Relaxed surfaces of OTc2Cl4Br2 (C2/m)

Miller indices refer to the conventional cell with roughly a = 12.4 Å, b = 3.6 Å, c = 9.4 Å, beta = 94.4°. A slab's termination, or an adsorbate's site, needn't be the most stable one. Unless it was free, the lattice is the bulk crystal's, which may come from another functional.

A (100) slab (8 Br, 16 Cl, 4 O and 8 Tc atoms), relaxed in r2SCAN+rVV10 with the first 16 atoms held:
36
Lattice="7.0259 0 0 -0.0014 9.3776 0 0 0 25.1568" pbc="T T F"
Tc -0.001 7.661 10.207
Tc 3.512 7.661 10.207
Br 1.756 2.548 10.399
Br 5.269 2.548 10.399
Cl 0 5.615 11.255
Cl 3.513 5.615 11.255
Cl 1.755 8.353 11.741
Cl 5.268 8.353 11.741
Cl 3.512 1.289 13.416
Cl 7.025 1.289 13.416
Cl 1.753 4.027 13.901
Cl 5.266 4.027 13.901
Br 3.51 7.094 14.758
Br 7.023 7.094 14.758
Tc 1.755 1.982 14.95
Tc 5.268 1.982 14.95
Cl 1.756 1.005 7.214
Cl 5.269 1.005 7.214
Cl 0 3.767 7.707
Cl 3.513 3.767 7.707
Br 1.755 6.831 8.565
Br 5.268 6.831 8.565
Tc 0 1.714 8.746
Tc 3.513 1.714 8.746
O 0 0.001 9.482
O 3.513 0.001 9.482
O 1.755 0.263 15.675
O 5.268 0.263 15.675
Tc 1.754 7.929 16.41
Tc 5.267 7.929 16.41
Br 3.511 2.811 16.592
Br 7.024 2.811 16.592
Cl 1.754 5.875 17.45
Cl 5.267 5.875 17.45
Cl 3.51 8.637 17.943
Cl 7.023 8.637 17.943

A (401) slab (16 Br, 32 Cl, 8 O and 16 Tc atoms), relaxed in r2SCAN+rVV10 with the first 36 atoms held:
72
Lattice="7.0259 0 0 -1.7609 20.0035 0 0 0 28.8599" pbc="T T F"
Tc 1.753 12.495 11.756
Tc 5.266 12.495 11.756
Cl -0.005 19.73 12.54
Cl 3.508 19.73 12.54
Br -0.003 8.38 12.894
Br 3.51 8.38 12.894
Cl 1.754 16.976 12.926
Cl 5.267 16.976 12.926
Cl 1.753 5.198 13.029
Cl 5.266 5.198 13.029
O 1.754 11.087 12.978
O 5.266 11.087 12.978
Br -0.003 13.794 13.062
Br 3.51 13.794 13.062
Cl -0.001 2.444 13.416
Cl 3.512 2.444 13.416
Tc 1.754 9.679 14.2
Tc 5.267 9.679 14.2
Tc 1.755 3.578 14.66
Tc 5.268 3.578 14.66
Cl -0.003 10.813 15.444
Cl 3.51 10.813 15.444
Cl 1.755 8.059 15.831
Cl 5.268 8.059 15.831
Br 1.751 19.467 15.798
Br 5.264 19.467 15.798
O 1.755 2.171 15.882
O 5.268 2.171 15.882
Cl -0.006 16.285 15.934
Cl 3.507 16.285 15.934
Br -0.002 4.878 15.966
Br 3.511 4.878 15.966
Cl 1.752 13.531 16.32
Cl 5.265 13.531 16.32
Tc 1.755 0.763 17.104
Tc 5.268 0.763 17.104
Cl 0 3.072 7.276
Cl 3.513 3.072 7.276
Cl 1.757 0.271 7.574
Cl 5.27 0.271 7.574
Tc 0 1.393 8.828
Tc 3.513 1.393 8.828
Br -0.004 17.298 9.994
Br 3.509 17.298 9.994
Cl 1.753 14.123 10.134
Cl 5.266 14.123 10.134
O 1.752 19.988 10.055
O 5.265 19.988 10.055
Br 1.757 2.658 10.185
Br 5.27 2.658 10.185
Cl -0.003 11.349 10.515
Cl 3.51 11.349 10.515
Tc 1.752 18.599 11.296
Tc 5.265 18.599 11.296
Tc -0.005 14.662 17.564
Tc 3.508 14.662 17.564
Cl -0.002 1.908 18.345
Cl 3.511 1.908 18.345
Br 1.752 10.6 18.675
Br 5.265 10.6 18.675
Cl -0.005 19.138 18.726
Cl 3.508 19.138 18.726
O -0.005 13.273 18.805
O 3.508 13.273 18.805
Br 1.752 15.963 18.866
Br 5.265 15.963 18.866
Tc -0.005 11.865 20.032
Tc 3.508 11.865 20.032
Cl 1.752 12.987 21.286
Cl 5.265 12.987 21.286
Cl -0.005 10.185 21.584
Cl 3.508 10.185 21.584

A (001) slab (8 Br, 16 Cl, 4 O and 8 Tc atoms), relaxed in r2SCAN+rVV10 with the first 16 atoms held:
36
Lattice="7.0259 0 0 1.758 6.2015 0 0 0 31.4788" pbc="T T F"
Cl 1.755 1.815 12.175
Cl 5.268 1.815 12.175
Tc 3.511 0.252 12.801
Tc 7.024 0.252 12.801
Br 3.513 4.775 13.562
Br 7.026 4.775 13.562
Cl 3.51 1.213 14.89
Cl 7.023 1.213 14.89
Cl 1.757 3.789 16.589
Cl 5.27 3.789 16.589
Br 1.754 0.226 17.917
Br 5.267 0.226 17.917
Tc 1.755 4.749 18.678
Tc 5.268 4.749 18.678
Cl 3.512 3.187 19.304
Cl 7.024 3.187 19.304
Cl 1.758 4.217 7.21
Cl 5.271 4.217 7.21
Br 1.756 0.649 8.565
Br 5.269 0.649 8.565
Tc 1.757 5.154 9.303
Tc 5.27 5.154 9.303
Cl 3.513 3.595 9.93
Cl 7.026 3.595 9.93
O 1.757 5.803 11.054
O 5.27 5.803 11.054
O 1.755 5.4 20.425
O 5.268 5.4 20.425
Cl 1.754 1.406 21.549
Cl 5.267 1.406 21.549
Tc 1.755 6.048 22.176
Tc 5.268 6.048 22.176
Br 3.511 4.353 22.914
Br 7.024 4.353 22.914
Cl 3.509 0.785 24.268
Cl 7.022 0.785 24.268

A (201) slab (12 Br, 24 Cl, 6 O and 12 Tc atoms), relaxed in r2SCAN+rVV10 with the first 30 atoms held:
54
Lattice="7.0259 0 0 -1.7595 11.4612 0 0 0 31.6334" pbc="T T F"
Cl 1.753 5.778 12.289
Cl 5.266 5.778 12.289
Tc 1.754 10.409 12.286
Tc 5.267 10.409 12.286
Cl 1.756 0.36 13.203
Cl 5.269 0.36 13.203
Cl -0.001 3.212 13.361
Cl 3.512 3.212 13.361
Tc 1.755 4.624 14.278
Tc 5.268 4.624 14.278
Cl 1.755 9.255 14.275
Cl 5.268 9.255 14.275
Br -0.002 6.212 15.212
Br 3.511 6.212 15.212
O 1.755 3.572 15.817
O 5.268 3.572 15.817
Br -0.001 0.932 16.422
Br 3.512 0.932 16.422
Tc 1.755 2.52 17.356
Tc 5.268 2.52 17.356
Cl -0.005 9.35 17.359
Cl 3.508 9.35 17.359
Cl -0.002 3.932 18.272
Cl 3.511 3.932 18.272
Cl 1.754 6.784 18.431
Cl 5.266 6.784 18.431
Cl 1.757 1.366 19.344
Cl 5.27 1.366 19.344
Tc -0.003 8.196 19.347
Tc 3.51 8.196 19.347
Cl 0 2.268 7.271
Cl 3.513 2.268 7.271
Cl -0.003 11.094 8.266
Cl 3.51 11.094 8.266
Tc 0 1.036 9.195
Tc 3.513 1.036 9.195
Br 1.756 2.602 10.19
Br 5.269 2.602 10.19
O 1.753 11.441 10.737
O 5.266 11.441 10.737
Br -0.003 8.823 11.353
Br 3.51 8.823 11.353
Br 1.753 9.783 20.28
Br 5.266 9.783 20.28
O -0.003 7.164 20.897
O 3.51 7.164 20.897
Br 1.754 4.542 21.444
Br 5.267 4.542 21.444
Tc -0.003 6.108 22.438
Tc 3.51 6.108 22.438
Cl 1.753 7.511 23.368
Cl 5.266 7.511 23.368
Cl -0.003 4.876 24.362
Cl 3.51 4.876 24.362

A (101) slab (16 Br, 32 Cl, 8 O and 16 Tc atoms), relaxed in r2SCAN+rVV10 with the first 48 atoms held:
72
Lattice="7.0259 0 0 -3.5175 15.8649 0 0 0 33.5213" pbc="T T F"
Cl -0.001 3.879 12.718
Cl 3.512 3.879 12.718
Br -1.761 13.556 12.684
Br 1.752 13.556 12.684
Tc 1.755 5.51 13.135
Tc 5.268 5.51 13.135
Tc -0.004 15.36 13.062
Tc 3.509 15.36 13.062
Cl 1.756 1.126 13.479
Cl 5.269 1.126 13.479
Br -0.002 7.313 13.513
Br 3.511 7.313 13.513
Cl -0.005 10.972 14.545
Cl 3.508 10.972 14.545
O 1.755 5.005 14.929
O 5.268 5.005 14.929
Cl -0.003 14.902 15.314
Cl 3.51 14.902 15.314
Br -0.001 2.696 16.346
Br 3.512 2.696 16.346
Cl -1.759 8.883 16.38
Cl 1.754 8.883 16.38
Tc 1.755 4.499 16.724
Tc 5.268 4.499 16.724
Tc -0.003 10.514 16.797
Tc 3.51 10.514 16.797
Cl -0.002 6.131 17.141
Cl 3.511 6.131 17.141
Br -1.76 12.318 17.175
Br 1.753 12.318 17.175
Cl 1.755 0.112 18.207
Cl 5.268 0.112 18.207
O -0.003 10.009 18.592
O 3.51 10.009 18.592
Cl 1.757 4.041 18.977
Cl 5.27 4.041 18.977
Br 1.754 7.701 20.009
Br 5.267 7.701 20.009
Cl -0.004 13.888 20.043
Cl 3.508 13.888 20.043
Tc -0.003 9.504 20.386
Tc 3.51 9.504 20.386
Tc -1.761 15.519 20.46
Tc 1.752 15.519 20.46
Br 0 1.457 20.837
Br 3.513 1.457 20.837
Cl -1.76 11.135 20.803
Cl 1.753 11.135 20.803
Cl 0 0.983 7.239
Cl 3.513 0.983 7.239
Cl -1.761 14.699 9.053
Cl 1.752 14.699 9.053
Tc 0 0.467 9.461
Tc 3.513 0.467 9.461
Br 1.757 2.274 9.881
Br 5.269 2.274 9.881
Cl 1.754 5.981 10.89
Cl 5.267 5.981 10.89
O -0.005 15.844 11.266
O 3.508 15.844 11.266
O -1.761 15.035 22.256
O 1.752 15.035 22.256
Cl -0.002 9.032 22.631
Cl 3.511 9.032 22.631
Br -0.005 12.74 23.641
Br 3.508 12.74 23.641
Tc -1.761 14.547 24.06
Tc 1.752 14.547 24.06
Cl 0 0.315 24.469
Cl 3.513 0.315 24.469
Cl -1.761 14.031 26.282
Cl 1.752 14.031 26.282

A (40-1) slab (16 Br, 32 Cl, 8 O and 16 Tc atoms), relaxed in r2SCAN+rVV10 with the first 28 atoms held:
72
Lattice="7.0259 0 0 1.7552 19.5011 0 0 0 27.0141" pbc="T T F"
Cl 3.51 13.023 11.53
Cl 7.023 13.023 11.53
Tc 3.511 10.75 11.874
Tc 7.024 10.75 11.874
O 3.512 8.892 12.017
O 7.024 8.892 12.017
Tc 3.512 7.033 12.16
Tc 7.025 7.033 12.16
Cl 3.513 4.76 12.505
Cl 7.026 4.76 12.505
Cl 1.754 19.473 13.179
Cl 5.267 19.473 13.179
Br 1.754 15.659 13.316
Br 5.267 15.659 13.316
Br 1.755 11.016 13.698
Br 5.268 11.016 13.698
Cl 1.755 7.202 13.835
Cl 5.268 7.202 13.835
Cl 1.753 2.414 14.509
Cl 5.266 2.414 14.509
Tc 1.755 0.141 14.854
Tc 5.268 0.141 14.854
O 3.51 17.783 14.997
O 7.023 17.783 14.997
Tc 3.51 15.925 15.14
Tc 7.023 15.925 15.14
Cl 3.512 13.652 15.484
Cl 7.025 13.652 15.484
Cl 1.756 1.701 7.147
Cl 5.269 1.701 7.147
Br 3.511 17.469 7.321
Br 7.024 17.469 7.321
Cl 3.512 4.172 8.471
Cl 7.025 4.172 8.471
Tc 3.513 1.898 8.825
Tc 7.026 1.898 8.825
O 3.513 0.045 9.016
O 7.025 0.045 9.016
Tc 1.755 17.684 9.162
Tc 5.268 17.684 9.162
Cl 1.756 15.411 9.439
Cl 5.269 15.411 9.439
Cl 1.755 10.568 10.194
Cl 5.268 10.568 10.194
Br 1.755 6.766 10.34
Br 5.268 6.766 10.34
Br 1.756 2.18 10.649
Br 5.269 2.18 10.649
Cl 3.511 17.832 10.83
Cl 7.024 17.832 10.83
Cl 3.51 8.843 16.185
Cl 7.023 8.843 16.185
Br 3.51 4.994 16.365
Br 7.023 4.994 16.365
Br 3.511 0.408 16.674
Br 7.024 0.408 16.674
Cl 1.754 16.107 16.82
Cl 5.267 16.107 16.82
Cl 1.752 11.264 17.575
Cl 5.265 11.264 17.575
Tc 1.754 8.991 17.852
Tc 5.267 8.991 17.852
O 1.754 7.129 17.999
O 5.267 7.129 17.999
Tc 1.754 5.276 18.189
Tc 5.267 5.276 18.189
Cl 1.754 3.002 18.543
Cl 5.267 3.002 18.543
Br 3.51 9.206 19.693
Br 7.023 9.206 19.693
Cl 3.51 5.473 19.868
Cl 7.023 5.473 19.868

A (30-1) slab (24 Br, 48 Cl, 12 O and 24 Tc atoms), relaxed in r2SCAN+rVV10 with the first 44 atoms held:
108
Lattice="7.0259 0 0 3.5117 30.2576 0 0 0 27.8042" pbc="T T F"
Br 5.267 15.162 11.06
Br 8.78 15.162 11.06
Cl 5.267 18.97 11.299
Cl 8.78 18.97 11.299
Cl 3.51 26.101 12.664
Cl 7.023 26.101 12.664
Tc 3.51 15.247 12.901
Tc 7.023 15.247 12.901
O 3.51 17.11 12.942
O 7.023 17.11 12.942
Cl 3.508 21.27 12.864
Cl 7.021 21.27 12.864
Br 3.51 29.91 12.903
Br 7.023 29.91 12.903
Br 3.51 4.31 12.981
Br 7.023 4.31 12.981
Cl 3.512 12.951 13.02
Cl 7.025 12.951 13.02
Tc 3.51 18.974 12.983
Tc 7.023 18.974 12.983
Cl 3.51 8.119 13.219
Cl 7.023 8.119 13.219
Cl 5.266 15.25 14.585
Cl 8.779 15.25 14.585
Tc 1.754 4.395 14.821
Tc 5.267 4.395 14.821
Cl 1.752 10.419 14.784
Cl 5.265 10.419 14.784
Br 5.266 19.059 14.823
Br 8.779 19.059 14.823
Cl 1.755 2.1 14.941
Cl 5.268 2.1 14.941
O 1.754 6.259 14.862
O 5.266 6.259 14.862
Tc 1.753 8.123 14.903
Tc 5.266 8.123 14.903
Br 5.265 23.717 14.901
Br 8.778 23.717 14.901
Cl 5.265 27.526 15.14
Cl 8.778 27.526 15.14
Cl 3.51 4.399 16.505
Cl 7.023 4.399 16.505
Br 3.51 8.208 16.744
Br 7.023 8.208 16.744
Br 1.755 6.699 7.192
Br 5.268 6.699 7.192
Cl 1.755 10.429 7.392
Cl 5.268 10.429 7.392
Tc 3.511 6.728 9.045
Tc 7.024 6.728 9.045
Cl 3.511 12.756 8.955
Cl 7.024 12.756 8.955
Cl 3.512 4.439 9.093
Cl 7.025 4.439 9.093
O 3.511 8.595 9.087
O 7.024 8.595 9.087
Tc 3.511 10.459 9.081
Tc 7.024 10.459 9.081
Br 3.51 26.092 9.136
Br 7.023 26.092 9.136
Cl 3.51 29.842 9.367
Cl 7.023 29.842 9.367
Cl 1.754 6.709 10.719
Cl 5.267 6.709 10.719
Br 1.754 10.557 10.924
Br 5.267 10.557 10.924
Cl 1.754 1.879 10.968
Cl 5.267 1.879 10.968
Cl 5.268 23.826 11.036
Cl 8.781 23.826 11.036
Tc 5.267 26.117 10.988
Tc 8.78 26.117 10.988
O 5.267 27.982 11.034
O 8.779 27.982 11.034
Tc 5.267 29.847 11.056
Tc 8.78 29.847 11.056
Tc 3.509 23.78 16.748
Tc 7.022 23.78 16.748
Cl 3.51 21.49 16.836
Cl 7.023 21.49 16.836
O 3.509 25.645 16.77
O 7.022 25.645 16.77
Tc 3.509 27.51 16.816
Tc 7.021 27.51 16.816
Cl 3.507 29.801 16.768
Cl 7.02 29.801 16.768
Br 3.509 12.813 16.88
Br 7.022 12.813 16.88
Cl 3.509 16.66 17.085
Cl 7.022 16.66 17.085
Cl 5.265 23.785 18.437
Cl 8.778 23.785 18.437
Tc 1.753 12.911 18.723
Tc 5.266 12.911 18.723
O 1.753 14.774 18.718
O 5.266 14.774 18.718
Cl 5.264 18.931 18.711
Cl 8.777 18.931 18.711
Br 5.265 27.535 18.669
Br 8.778 27.535 18.669
Cl 1.753 10.613 18.849
Cl 5.266 10.613 18.849
Tc 5.265 16.641 18.759
Tc 8.778 16.641 18.759
Cl 3.509 12.94 20.413
Cl 7.022 12.94 20.413
Br 3.509 16.671 20.612
Br 7.022 16.671 20.612
